Relaxed structures from a DFT study of W at the (10-13)[1-210] symmetric tilt grain boundary in hcp Ru

They can include metastable forms and reference structures, such as a clean host or a free molecule. Learned potentials proposed many of the starting structures, and made any amorphous part.

A periodic cell (Ru131W), relaxed in r2SCAN with the first 18 atoms held:
132
Lattice="8.1123 0 0 4.0562 8.2173 0 0 0 26.9493" pbc="T T T"
Ru 2.028 3.546 0
Ru 4.732 3.546 0
Ru 7.436 3.546 0
Ru 4.732 7.315 0
Ru 7.436 7.315 0
Ru 10.14 7.315 0
Ru 2.028 1.068 1.256
Ru 4.732 1.068 1.256
Ru 7.436 1.068 1.256
Ru 3.38 5.482 1.331
Ru 6.084 5.482 1.331
Ru 8.788 5.482 1.331
Ru 3.38 5.482 25.618
Ru 6.084 5.482 25.618
Ru 8.788 5.482 25.618
Ru 2.028 1.068 25.694
Ru 4.732 1.068 25.694
Ru 7.436 1.068 25.694
Ru 3.377 3.08 2.321
Ru 6.082 3.08 2.321
Ru 8.786 3.079 2.321
Ru 4.732 7.538 2.617
Ru 7.437 7.537 2.618
Ru 10.14 7.537 2.618
Ru 4.731 5.098 3.572
Ru 7.436 5.096 3.573
Ru 10.139 5.096 3.573
Ru 2.029 1.339 3.838
Ru 4.732 1.34 3.838
Ru 7.436 1.339 3.839
Ru 6.083 7.102 4.817
Ru 8.787 7.099 4.821
Ru 11.491 7.102 4.817
Ru 3.382 3.337 4.994
Ru 6.083 3.337 4.994
Ru 8.789 3.336 4.999
Ru 0.675 0.893 6.031
Ru 3.379 0.892 6.03
Ru 6.083 0.892 6.03
Ru 4.733 5.329 6.221
Ru 7.437 5.327 6.226
Ru 10.141 5.327 6.226
Ru 2.026 2.889 7.234
Ru 4.732 2.892 7.241
Ru 7.438 2.889 7.234
Ru 6.086 7.325 7.44
Ru 8.79 7.324 7.438
Ru 11.493 7.325 7.44
Ru 3.383 4.889 8.466
Ru 6.081 4.889 8.466
Ru 8.788 4.878 8.481
Ru 0.678 1.117 8.655
Ru 3.382 1.117 8.652
Ru 6.086 1.117 8.651
Ru 4.732 6.877 9.636
Ru 7.431 6.878 9.624
Ru 10.145 6.878 9.625
Ru 2.033 3.119 9.891
Ru 4.733 3.125 9.893
Ru 7.434 3.119 9.891
Ru 2.023 0.668 10.854
Ru 4.733 0.686 10.852
Ru 7.444 0.668 10.854
Ru 8.79 5.146 11.139
Ru 3.381 5.133 11.154
Ru 6.088 5.133 11.154
Ru 3.385 2.737 12.146
Ru 6.078 2.737 12.147
W 8.787 2.744 12.153
Ru 4.734 7.141 12.227
Ru 7.447 7.147 12.217
Ru 10.134 7.148 12.216
Ru 2.032 0.885 13.486
Ru 4.734 0.894 13.472
Ru 7.435 0.885 13.486
Ru 4.73 4.673 13.481
Ru 7.417 4.682 13.479
Ru 10.155 4.682 13.479
Ru 4.732 7.155 14.743
Ru 7.436 7.151 14.736
Ru 10.142 7.151 14.737
Ru 3.378 2.729 14.808
Ru 6.087 2.729 14.808
Ru 8.789 2.735 14.825
Ru 3.381 5.131 15.811
Ru 6.087 5.131 15.812
Ru 8.79 5.142 15.79
Ru 2.028 0.683 16.104
Ru 4.733 0.677 16.099
Ru 7.437 0.683 16.104
Ru 2.034 3.124 17.061
Ru 4.733 3.118 17.052
Ru 7.431 3.124 17.06
Ru 4.732 6.878 17.322
Ru 7.438 6.874 17.319
Ru 10.139 6.874 17.319
Ru 0.676 1.118 18.303
Ru 3.382 1.115 18.299
Ru 6.084 1.115 18.3
Ru 3.38 4.88 18.482
Ru 6.083 4.88 18.482
Ru 8.788 4.882 18.481
Ru 6.085 7.325 19.512
Ru 8.789 7.324 19.509
Ru 11.493 7.325 19.511
Ru 2.029 2.889 19.71
Ru 4.732 2.889 19.708
Ru 7.436 2.889 19.71
Ru 4.732 5.328 20.726
Ru 7.436 5.327 20.726
Ru 10.141 5.328 20.726
Ru 0.675 0.891 20.922
Ru 3.38 0.891 20.921
Ru 6.083 0.891 20.921
Ru 3.381 3.337 21.952
Ru 6.085 3.337 21.952
Ru 8.789 3.337 21.953
Ru 6.084 7.101 22.134
Ru 8.788 7.101 22.133
Ru 11.492 7.101 22.134
Ru 2.028 1.341 23.113
Ru 4.732 1.341 23.112
Ru 7.436 1.341 23.113
Ru 4.732 5.097 23.377
Ru 7.436 5.097 23.377
Ru 10.14 5.097 23.377
Ru 4.732 7.537 24.333
Ru 7.436 7.537 24.333
Ru 10.14 7.537 24.333
Ru 3.378 3.08 24.628
Ru 6.083 3.079 24.628
Ru 8.786 3.079 24.628

A periodic cell (Ru131W), relaxed in r2SCAN with the first 18 atoms held:
132
Lattice="8.1123 0 0 4.0562 8.2173 0 0 0 26.9493" pbc="T T T"
Ru 2.028 3.546 0
Ru 4.732 3.546 0
Ru 7.436 3.546 0
Ru 4.732 7.315 0
Ru 7.436 7.315 0
Ru 10.14 7.315 0
Ru 2.028 1.068 1.256
Ru 4.732 1.068 1.256
Ru 7.436 1.068 1.256
Ru 3.38 5.482 1.331
Ru 6.084 5.482 1.331
Ru 8.788 5.482 1.331
Ru 3.38 5.482 25.618
Ru 6.084 5.482 25.618
Ru 8.788 5.482 25.618
Ru 2.028 1.068 25.694
Ru 4.732 1.068 25.694
Ru 7.436 1.068 25.694
Ru 3.378 3.079 2.32
Ru 6.082 3.079 2.322
Ru 8.787 3.079 2.322
Ru 4.732 7.537 2.617
Ru 7.436 7.537 2.618
Ru 10.14 7.537 2.617
Ru 4.731 5.097 3.574
Ru 7.435 5.097 3.573
Ru 10.139 5.097 3.574
Ru 2.029 1.34 3.84
Ru 4.732 1.34 3.839
Ru 7.437 1.341 3.839
Ru 6.083 7.1 4.818
Ru 8.787 7.101 4.818
Ru 11.491 7.102 4.815
Ru 3.38 3.336 4.997
Ru 6.085 3.336 4.998
Ru 8.789 3.336 4.997
Ru 0.675 0.893 6.031
Ru 3.379 0.891 6.034
Ru 6.083 0.893 6.031
Ru 4.731 5.328 6.223
Ru 7.437 5.328 6.225
Ru 10.142 5.328 6.223
Ru 2.027 2.889 7.244
Ru 4.732 2.889 7.244
Ru 7.436 2.891 7.245
Ru 6.085 7.326 7.44
Ru 8.789 7.326 7.44
Ru 11.493 7.326 7.436
Ru 3.38 4.885 8.47
Ru 6.085 4.88 8.467
Ru 8.786 4.88 8.466
Ru 0.677 1.115 8.652
Ru 3.381 1.112 8.652
Ru 6.086 1.115 8.653
Ru 4.731 6.881 9.628
Ru 7.436 6.876 9.638
Ru 10.141 6.881 9.629
Ru 2.029 3.124 9.895
Ru 4.733 3.123 9.895
Ru 7.437 3.118 9.902
Ru 2.026 0.683 10.846
Ru 4.736 0.683 10.846
Ru 7.437 0.678 10.86
Ru 6.08 5.135 11.142
Ru 8.795 5.134 11.142
Ru 3.382 5.134 11.152
Ru 3.379 2.735 12.142
Ru 6.091 2.723 12.137
Ru 8.78 2.723 12.137
Ru 4.741 7.144 12.219
Ru 10.136 7.144 12.219
Ru 7.438 7.161 12.217
Ru 2.038 0.896 13.475
Ru 4.725 0.895 13.475
Ru 7.437 0.9 13.475
Ru 4.716 4.67 13.476
W 7.434 4.723 13.475
Ru 10.15 4.671 13.475
Ru 4.739 7.145 14.732
Ru 10.134 7.145 14.732
Ru 7.436 7.162 14.732
Ru 3.38 2.733 14.809
Ru 6.093 2.722 14.813
Ru 8.78 2.721 14.813
Ru 3.381 5.133 15.798
Ru 6.08 5.134 15.808
Ru 8.794 5.133 15.808
Ru 2.025 0.683 16.104
Ru 4.736 0.682 16.105
Ru 7.436 0.678 16.091
Ru 7.437 3.119 17.048
Ru 2.028 3.124 17.055
Ru 4.732 3.123 17.055
Ru 4.731 6.88 17.322
Ru 7.436 6.875 17.311
Ru 10.141 6.88 17.321
Ru 0.675 1.116 18.297
Ru 3.38 1.113 18.298
Ru 6.085 1.115 18.298
Ru 3.379 4.884 18.481
Ru 6.085 4.88 18.484
Ru 8.787 4.88 18.485
Ru 6.085 7.327 19.509
Ru 8.788 7.327 19.509
Ru 11.493 7.327 19.513
Ru 2.028 2.889 19.706
Ru 4.732 2.889 19.706
Ru 7.436 2.89 19.705
Ru 4.73 5.329 20.727
Ru 7.436 5.329 20.724
Ru 10.141 5.328 20.727
Ru 0.675 0.893 20.92
Ru 3.379 0.89 20.917
Ru 6.083 0.893 20.92
Ru 3.38 3.337 21.952
Ru 6.085 3.337 21.951
Ru 8.789 3.337 21.951
Ru 6.083 7.1 22.132
Ru 8.787 7.1 22.132
Ru 11.492 7.102 22.134
Ru 2.029 1.342 23.11
Ru 4.731 1.341 23.111
Ru 7.436 1.342 23.111
Ru 4.732 5.097 23.376
Ru 7.436 5.097 23.377
Ru 10.139 5.097 23.377
Ru 4.732 7.537 24.332
Ru 7.436 7.538 24.332
Ru 10.14 7.537 24.332
Ru 3.378 3.08 24.629
Ru 6.082 3.08 24.628
Ru 8.787 3.08 24.628

A periodic cell (Ru131W), relaxed in r2SCAN with the first 18 atoms held:
132
Lattice="8.1123 0 0 4.0562 8.2173 0 0 0 26.9493" pbc="T T T"
Ru 2.028 3.546 0
Ru 4.732 3.546 0
Ru 7.436 3.546 0
Ru 4.732 7.315 0
Ru 7.436 7.315 0
Ru 10.14 7.315 0
Ru 2.028 1.068 1.256
Ru 4.732 1.068 1.256
Ru 7.436 1.068 1.256
Ru 3.38 5.482 1.331
Ru 6.084 5.482 1.331
Ru 8.788 5.482 1.331
Ru 3.38 5.482 25.618
Ru 6.084 5.482 25.618
Ru 8.788 5.482 25.618
Ru 2.028 1.068 25.694
Ru 4.732 1.068 25.694
Ru 7.436 1.068 25.694
Ru 3.378 3.079 2.319
Ru 6.082 3.079 2.32
Ru 8.786 3.079 2.319
Ru 4.733 7.536 2.618
Ru 7.436 7.536 2.618
Ru 10.14 7.536 2.619
Ru 4.731 5.097 3.573
Ru 7.436 5.097 3.573
Ru 10.14 5.098 3.578
Ru 2.029 1.343 3.837
Ru 4.733 1.34 3.839
Ru 7.436 1.34 3.839
Ru 6.083 7.107 4.816
Ru 8.788 7.099 4.816
Ru 11.491 7.099 4.816
Ru 3.388 3.338 4.993
Ru 6.085 3.337 4.997
Ru 8.782 3.338 4.993
Ru 0.676 0.895 6.029
Ru 3.378 0.895 6.029
Ru 6.083 0.891 6.032
Ru 4.734 5.326 6.217
Ru 7.435 5.326 6.217
Ru 10.141 5.327 6.24
Ru 2.028 2.887 7.235
Ru 4.732 2.89 7.248
Ru 7.437 2.891 7.248
Ru 6.085 7.328 7.44
Ru 8.791 7.328 7.435
Ru 11.492 7.328 7.435
Ru 3.386 4.888 8.472
Ru 6.084 4.884 8.475
Ru 8.782 4.888 8.471
Ru 0.667 1.109 8.653
Ru 3.392 1.11 8.653
Ru 6.086 1.117 8.658
Ru 4.733 6.877 9.638
Ru 7.435 6.877 9.638
Ru 10.14 6.877 9.633
W 2.029 3.125 9.902
Ru 4.739 3.116 9.899
Ru 7.433 3.115 9.899
Ru 2.03 0.67 10.861
Ru 4.732 0.682 10.861
Ru 7.439 0.682 10.861
Ru 6.086 5.139 11.159
Ru 3.378 5.152 11.166
Ru 8.795 5.152 11.166
Ru 3.383 2.738 12.157
Ru 6.083 2.737 12.152
Ru 8.784 2.739 12.157
Ru 4.731 7.148 12.234
Ru 7.443 7.147 12.234
Ru 10.143 7.15 12.221
Ru 2.029 0.909 13.465
Ru 4.738 0.895 13.49
Ru 7.433 0.895 13.491
Ru 4.732 4.673 13.485
Ru 7.431 4.673 13.484
Ru 10.138 4.671 13.483
Ru 4.731 7.146 14.738
Ru 7.437 7.146 14.738
Ru 10.14 7.153 14.737
Ru 3.381 2.732 14.822
Ru 6.084 2.732 14.816
Ru 8.788 2.732 14.822
Ru 3.383 5.136 15.803
Ru 6.086 5.136 15.806
Ru 8.788 5.136 15.803
Ru 2.028 0.677 16.099
Ru 4.731 0.679 16.102
Ru 7.437 0.679 16.102
Ru 2.029 3.118 17.054
Ru 4.733 3.12 17.059
Ru 7.436 3.12 17.059
Ru 4.732 6.875 17.322
Ru 7.436 6.875 17.322
Ru 10.14 6.874 17.319
Ru 0.677 1.115 18.3
Ru 3.38 1.115 18.3
Ru 6.084 1.114 18.3
Ru 3.379 4.879 18.481
Ru 6.083 4.88 18.483
Ru 8.788 4.879 18.481
Ru 6.085 7.325 19.512
Ru 8.789 7.325 19.512
Ru 11.493 7.325 19.512
Ru 2.028 2.889 19.708
Ru 4.732 2.888 19.707
Ru 7.437 2.888 19.708
Ru 4.732 5.327 20.726
Ru 7.436 5.327 20.726
Ru 10.14 5.327 20.725
Ru 0.675 0.891 20.922
Ru 3.379 0.89 20.922
Ru 6.084 0.891 20.922
Ru 3.381 3.336 21.952
Ru 6.085 3.336 21.952
Ru 8.789 3.336 21.952
Ru 6.084 7.1 22.133
Ru 8.788 7.101 22.134
Ru 11.492 7.101 22.134
Ru 2.028 1.34 23.112
Ru 4.732 1.34 23.112
Ru 7.436 1.34 23.112
Ru 4.731 5.096 23.377
Ru 7.436 5.096 23.377
Ru 10.14 5.096 23.377
Ru 4.732 7.537 24.333
Ru 7.436 7.537 24.333
Ru 10.14 7.537 24.333
Ru 3.378 3.079 24.628
Ru 6.083 3.08 24.628
Ru 8.787 3.079 24.628

A periodic cell (Ru131W), relaxed in r2SCAN with the first 18 atoms held:
132
Lattice="8.1123 0 0 4.0562 8.2173 0 0 0 26.9493" pbc="T T T"
Ru 2.028 3.546 0
Ru 4.732 3.546 0
Ru 7.436 3.546 0
Ru 4.732 7.315 0
Ru 7.436 7.315 0
Ru 10.14 7.315 0
Ru 2.028 1.068 1.256
Ru 4.732 1.068 1.256
Ru 7.436 1.068 1.256
Ru 3.38 5.482 1.331
Ru 6.084 5.482 1.331
Ru 8.788 5.482 1.331
Ru 3.38 5.482 25.618
Ru 6.084 5.482 25.618
Ru 8.788 5.482 25.618
Ru 2.028 1.068 25.694
Ru 4.732 1.068 25.694
Ru 7.436 1.068 25.694
Ru 3.378 3.08 2.321
Ru 6.081 3.08 2.321
Ru 8.786 3.08 2.321
Ru 4.732 7.537 2.617
Ru 7.436 7.537 2.618
Ru 10.14 7.537 2.618
Ru 4.731 5.096 3.573
Ru 7.435 5.096 3.571
Ru 10.14 5.096 3.571
Ru 2.028 1.34 3.838
Ru 4.732 1.338 3.842
Ru 7.437 1.341 3.838
Ru 6.083 7.102 4.818
Ru 8.787 7.103 4.821
Ru 11.491 7.102 4.818
Ru 3.382 3.337 4.998
Ru 6.084 3.337 4.998
Ru 8.789 3.34 4.996
Ru 0.675 0.898 6.029
Ru 3.38 0.892 6.029
Ru 6.083 0.892 6.029
Ru 4.733 5.328 6.227
Ru 7.431 5.33 6.218
Ru 10.148 5.33 6.219
Ru 2.028 2.893 7.243
Ru 4.732 2.888 7.246
Ru 7.437 2.893 7.243
Ru 6.084 7.325 7.431
Ru 11.495 7.324 7.431
Ru 8.79 7.325 7.451
Ru 3.379 4.884 8.476
Ru 6.086 4.884 8.476
Ru 8.788 4.884 8.467
Ru 3.383 1.119 8.647
Ru 6.085 1.118 8.647
Ru 0.678 1.119 8.652
Ru 4.732 6.881 9.63
Ru 7.432 6.885 9.628
Ru 10.145 6.884 9.629
Ru 2.039 3.118 9.897
Ru 4.733 3.123 9.904
Ru 7.428 3.118 9.898
Ru 2.027 0.683 10.857
Ru 4.733 0.679 10.855
Ru 7.439 0.682 10.857
Ru 3.386 5.131 11.15
Ru 6.084 5.131 11.15
W 8.791 5.122 11.17
Ru 3.376 2.736 12.149
Ru 6.087 2.736 12.149
Ru 8.788 2.714 12.145
Ru 4.735 7.148 12.216
Ru 7.444 7.164 12.226
Ru 10.138 7.165 12.227
Ru 2.036 0.897 13.492
Ru 4.733 0.896 13.475
Ru 7.43 0.896 13.492
Ru 4.729 4.674 13.481
Ru 7.432 4.671 13.496
Ru 10.139 4.67 13.495
Ru 4.732 7.144 14.73
Ru 7.436 7.145 14.736
Ru 10.141 7.146 14.736
Ru 3.385 2.73 14.818
Ru 6.08 2.73 14.818
Ru 8.788 2.733 14.798
Ru 3.383 5.137 15.812
Ru 6.084 5.137 15.812
Ru 8.79 5.131 15.808
Ru 2.028 0.675 16.101
Ru 4.732 0.678 16.1
Ru 7.437 0.674 16.101
Ru 2.029 3.117 17.055
Ru 4.733 3.116 17.057
Ru 7.437 3.117 17.056
Ru 4.732 6.871 17.318
Ru 7.436 6.875 17.323
Ru 10.14 6.875 17.323
Ru 0.676 1.113 18.299
Ru 3.38 1.113 18.3
Ru 6.085 1.113 18.3
Ru 3.379 4.878 18.482
Ru 6.084 4.877 18.482
Ru 8.788 4.877 18.48
Ru 6.085 7.323 19.512
Ru 8.789 7.323 19.514
Ru 11.493 7.323 19.512
Ru 2.028 2.888 19.708
Ru 4.732 2.887 19.709
Ru 7.436 2.888 19.708
Ru 4.732 5.326 20.725
Ru 7.436 5.327 20.726
Ru 10.14 5.327 20.726
Ru 0.675 0.889 20.922
Ru 3.379 0.89 20.922
Ru 6.084 0.89 20.922
Ru 3.381 3.335 21.952
Ru 6.085 3.336 21.952
Ru 8.789 3.336 21.951
Ru 6.084 7.1 22.134
Ru 8.788 7.099 22.134
Ru 11.492 7.1 22.134
Ru 2.028 1.34 23.112
Ru 4.732 1.34 23.113
Ru 7.436 1.34 23.112
Ru 4.731 5.096 23.377
Ru 7.436 5.096 23.377
Ru 10.14 5.096 23.377
Ru 4.732 7.536 24.332
Ru 7.436 7.537 24.333
Ru 10.14 7.537 24.333
Ru 3.378 3.079 24.628
Ru 6.082 3.079 24.628
Ru 8.787 3.079 24.628

A periodic cell (Ru131W), relaxed in r2SCAN with the first 18 atoms held:
132
Lattice="8.1123 0 0 4.0562 8.2173 0 0 0 26.9493" pbc="T T T"
Ru 2.028 3.546 0
Ru 4.732 3.546 0
Ru 7.436 3.546 0
Ru 4.732 7.315 0
Ru 7.436 7.315 0
Ru 10.14 7.315 0
Ru 2.028 1.068 1.256
Ru 4.732 1.068 1.256
Ru 7.436 1.068 1.256
Ru 3.38 5.482 1.331
Ru 6.084 5.482 1.331
Ru 8.788 5.482 1.331
Ru 3.38 5.482 25.618
Ru 6.084 5.482 25.618
Ru 8.788 5.482 25.618
Ru 2.028 1.068 25.694
Ru 4.732 1.068 25.694
Ru 7.436 1.068 25.694
Ru 3.378 3.08 2.323
Ru 6.082 3.079 2.322
Ru 8.786 3.079 2.322
Ru 4.732 7.537 2.616
Ru 7.436 7.537 2.618
Ru 10.14 7.537 2.617
Ru 4.73 5.097 3.574
Ru 7.435 5.097 3.573
Ru 10.14 5.097 3.573
Ru 2.028 1.34 3.839
Ru 4.733 1.34 3.839
Ru 7.436 1.341 3.839
Ru 6.082 7.101 4.816
Ru 8.788 7.101 4.816
Ru 11.491 7.101 4.817
Ru 3.381 3.333 5.003
Ru 6.085 3.336 4.998
Ru 8.788 3.336 4.998
Ru 0.675 0.892 6.032
Ru 3.379 0.892 6.036
Ru 6.083 0.892 6.032
Ru 4.732 5.33 6.225
Ru 7.437 5.331 6.224
Ru 10.141 5.329 6.225
Ru 2.028 2.891 7.239
Ru 4.732 2.891 7.24
Ru 7.436 2.895 7.241
Ru 6.08 7.327 7.435
Ru 8.795 7.327 7.435
Ru 11.494 7.324 7.445
Ru 3.38 4.88 8.474
Ru 6.085 4.883 8.47
Ru 8.787 4.883 8.47
Ru 0.68 1.114 8.643
Ru 6.083 1.114 8.643
Ru 3.382 1.12 8.667
Ru 4.733 6.88 9.637
Ru 7.436 6.88 9.646
Ru 10.139 6.88 9.637
Ru 2.033 3.125 9.885
Ru 4.729 3.125 9.885
Ru 7.437 3.123 9.896
Ru 7.437 0.687 10.847
Ru 2.023 0.688 10.854
Ru 4.739 0.688 10.854
Ru 6.071 5.122 11.142
Ru 8.805 5.123 11.142
Ru 3.382 5.136 11.156
Ru 3.379 2.728 12.143
Ru 6.085 2.731 12.143
Ru 8.786 2.731 12.144
Ru 4.728 7.146 12.216
W 7.439 7.112 12.248
Ru 10.149 7.145 12.216
Ru 2.02 0.924 13.486
Ru 4.742 0.924 13.486
Ru 7.437 0.896 13.471
Ru 4.731 4.676 13.476
Ru 7.433 4.665 13.489
Ru 10.135 4.676 13.476
Ru 4.742 7.145 14.729
Ru 7.437 7.132 14.746
Ru 10.132 7.146 14.729
Ru 3.38 2.741 14.813
Ru 6.082 2.731 14.817
Ru 8.79 2.73 14.818
Ru 3.381 5.139 15.801
Ru 6.085 5.129 15.802
Ru 8.79 5.128 15.801
Ru 2.026 0.681 16.098
Ru 4.735 0.681 16.098
Ru 7.437 0.674 16.095
Ru 2.03 3.119 17.058
Ru 4.731 3.119 17.059
Ru 7.437 3.116 17.052
Ru 4.733 6.877 17.319
Ru 7.436 6.881 17.332
Ru 10.138 6.877 17.319
Ru 0.676 1.116 18.299
Ru 3.38 1.116 18.299
Ru 6.084 1.117 18.298
Ru 3.379 4.88 18.477
Ru 6.083 4.879 18.481
Ru 8.788 4.879 18.481
Ru 6.083 7.324 19.511
Ru 8.79 7.324 19.511
Ru 11.493 7.324 19.509
Ru 2.028 2.889 19.706
Ru 4.733 2.889 19.706
Ru 7.436 2.889 19.708
Ru 4.731 5.327 20.725
Ru 7.436 5.327 20.725
Ru 10.14 5.327 20.725
Ru 0.675 0.891 20.92
Ru 3.379 0.89 20.921
Ru 6.083 0.89 20.92
Ru 3.381 3.336 21.951
Ru 6.084 3.337 21.953
Ru 8.789 3.337 21.953
Ru 6.083 7.101 22.132
Ru 8.788 7.101 22.132
Ru 11.492 7.101 22.132
Ru 2.028 1.341 23.111
Ru 4.732 1.34 23.111
Ru 7.436 1.341 23.111
Ru 4.731 5.096 23.377
Ru 7.436 5.097 23.377
Ru 10.14 5.096 23.377
Ru 4.732 7.537 24.332
Ru 7.436 7.537 24.332
Ru 10.14 7.537 24.332
Ru 3.378 3.08 24.629
Ru 6.082 3.08 24.629
Ru 8.786 3.08 24.629

A periodic cell (Ru131W), relaxed in r2SCAN with the first 18 atoms held:
132
Lattice="8.1123 0 0 4.0562 8.2173 0 0 0 26.9493" pbc="T T T"
Ru 2.028 3.546 0
Ru 4.732 3.546 0
Ru 7.436 3.546 0
Ru 4.732 7.315 0
Ru 7.436 7.315 0
Ru 10.14 7.315 0
Ru 2.028 1.068 1.256
Ru 4.732 1.068 1.256
Ru 7.436 1.068 1.256
Ru 3.38 5.482 1.331
Ru 6.084 5.482 1.331
Ru 8.788 5.482 1.331
Ru 3.38 5.482 25.618
Ru 6.084 5.482 25.618
Ru 8.788 5.482 25.618
Ru 2.028 1.068 25.694
Ru 4.732 1.068 25.694
Ru 7.436 1.068 25.694
Ru 3.377 3.078 2.321
Ru 6.082 3.079 2.32
Ru 8.786 3.078 2.321
Ru 4.732 7.537 2.617
Ru 7.436 7.537 2.617
Ru 10.14 7.536 2.616
Ru 4.731 5.097 3.574
Ru 7.436 5.097 3.574
Ru 10.14 5.095 3.577
Ru 2.028 1.34 3.839
Ru 4.734 1.341 3.837
Ru 7.435 1.341 3.836
Ru 6.082 7.102 4.818
Ru 8.787 7.101 4.817
Ru 11.491 7.1 4.817
Ru 3.38 3.336 5
Ru 6.085 3.338 4.993
Ru 8.79 3.336 5
Ru 0.676 0.89 6.025
Ru 3.377 0.89 6.025
Ru 6.083 0.895 6.028
Ru 4.732 5.327 6.226
Ru 7.438 5.327 6.226
Ru 10.141 5.325 6.223
Ru 4.735 2.897 7.238
Ru 7.433 2.897 7.238
Ru 2.028 2.888 7.257
Ru 6.085 7.327 7.441
Ru 8.79 7.327 7.439
Ru 11.493 7.327 7.44
Ru 3.383 4.878 8.463
Ru 6.084 4.88 8.476
Ru 8.785 4.878 8.462
Ru 0.674 1.114 8.651
Ru 3.385 1.115 8.652
Ru 6.086 1.117 8.652
Ru 4.735 6.863 9.631
Ru 7.433 6.863 9.63
Ru 10.14 6.877 9.631
Ru 2.028 3.131 9.895
Ru 4.729 3.12 9.898
Ru 7.441 3.12 9.898
W 2.029 0.664 10.877
Ru 4.742 0.69 10.861
Ru 7.429 0.69 10.861
Ru 3.381 5.133 11.151
Ru 6.087 5.145 11.16
Ru 8.791 5.133 11.151
Ru 3.388 2.735 12.149
Ru 6.083 2.737 12.146
Ru 8.779 2.734 12.149
Ru 4.707 7.134 12.233
Ru 7.464 7.133 12.234
Ru 10.142 7.145 12.215
Ru 2.029 0.913 13.505
Ru 4.73 0.897 13.478
Ru 7.44 0.897 13.478
Ru 4.729 4.672 13.497
Ru 7.434 4.672 13.497
Ru 10.138 4.681 13.481
Ru 10.141 7.146 14.735
Ru 4.742 7.15 14.74
Ru 7.427 7.15 14.74
Ru 3.383 2.737 14.816
Ru 6.084 2.735 14.813
Ru 8.785 2.737 14.815
Ru 3.379 5.137 15.806
Ru 6.085 5.134 15.804
Ru 8.792 5.137 15.806
Ru 2.028 0.68 16.109
Ru 4.734 0.678 16.1
Ru 7.436 0.678 16.1
Ru 2.029 3.122 17.057
Ru 4.733 3.12 17.056
Ru 7.436 3.12 17.056
Ru 4.731 6.875 17.324
Ru 7.437 6.875 17.324
Ru 10.14 6.876 17.32
Ru 0.675 1.115 18.301
Ru 3.382 1.115 18.301
Ru 6.085 1.116 18.3
Ru 3.38 4.88 18.481
Ru 6.083 4.88 18.481
Ru 8.787 4.88 18.481
Ru 6.085 7.324 19.512
Ru 8.79 7.325 19.512
Ru 11.492 7.325 19.512
Ru 2.028 2.888 19.708
Ru 4.732 2.889 19.708
Ru 7.436 2.889 19.708
Ru 4.732 5.328 20.727
Ru 7.436 5.328 20.727
Ru 10.14 5.328 20.726
Ru 0.675 0.891 20.922
Ru 3.38 0.891 20.922
Ru 6.083 0.891 20.922
Ru 3.381 3.336 21.953
Ru 6.085 3.337 21.953
Ru 8.789 3.336 21.953
Ru 6.084 7.101 22.134
Ru 8.788 7.101 22.134
Ru 11.492 7.101 22.134
Ru 2.028 1.341 23.112
Ru 4.732 1.341 23.112
Ru 7.436 1.341 23.112
Ru 4.731 5.096 23.377
Ru 7.436 5.096 23.377
Ru 10.14 5.096 23.377
Ru 4.732 7.537 24.333
Ru 7.436 7.537 24.333
Ru 10.14 7.537 24.332
Ru 3.378 3.08 24.629
Ru 6.082 3.08 24.629
Ru 8.787 3.08 24.63
